Relaxed crystal structures

FeCoB3 (Cmcm), relaxed in r2SCAN:
{"group": "Cmcm", "cell": {"a": 2.998, "b": 17.361, "c": 2.971}, "sites": [["Fe", "4c", 0, 0.0754, 0.25], ["Co", "4c", 0, 0.796, 0.25], ["B", "4c", 0, 0.3766, 0.25], ["B", "4c", 0, 0.4751, 0.25], ["B", "4c", 0, 0.6798, 0.25]]}
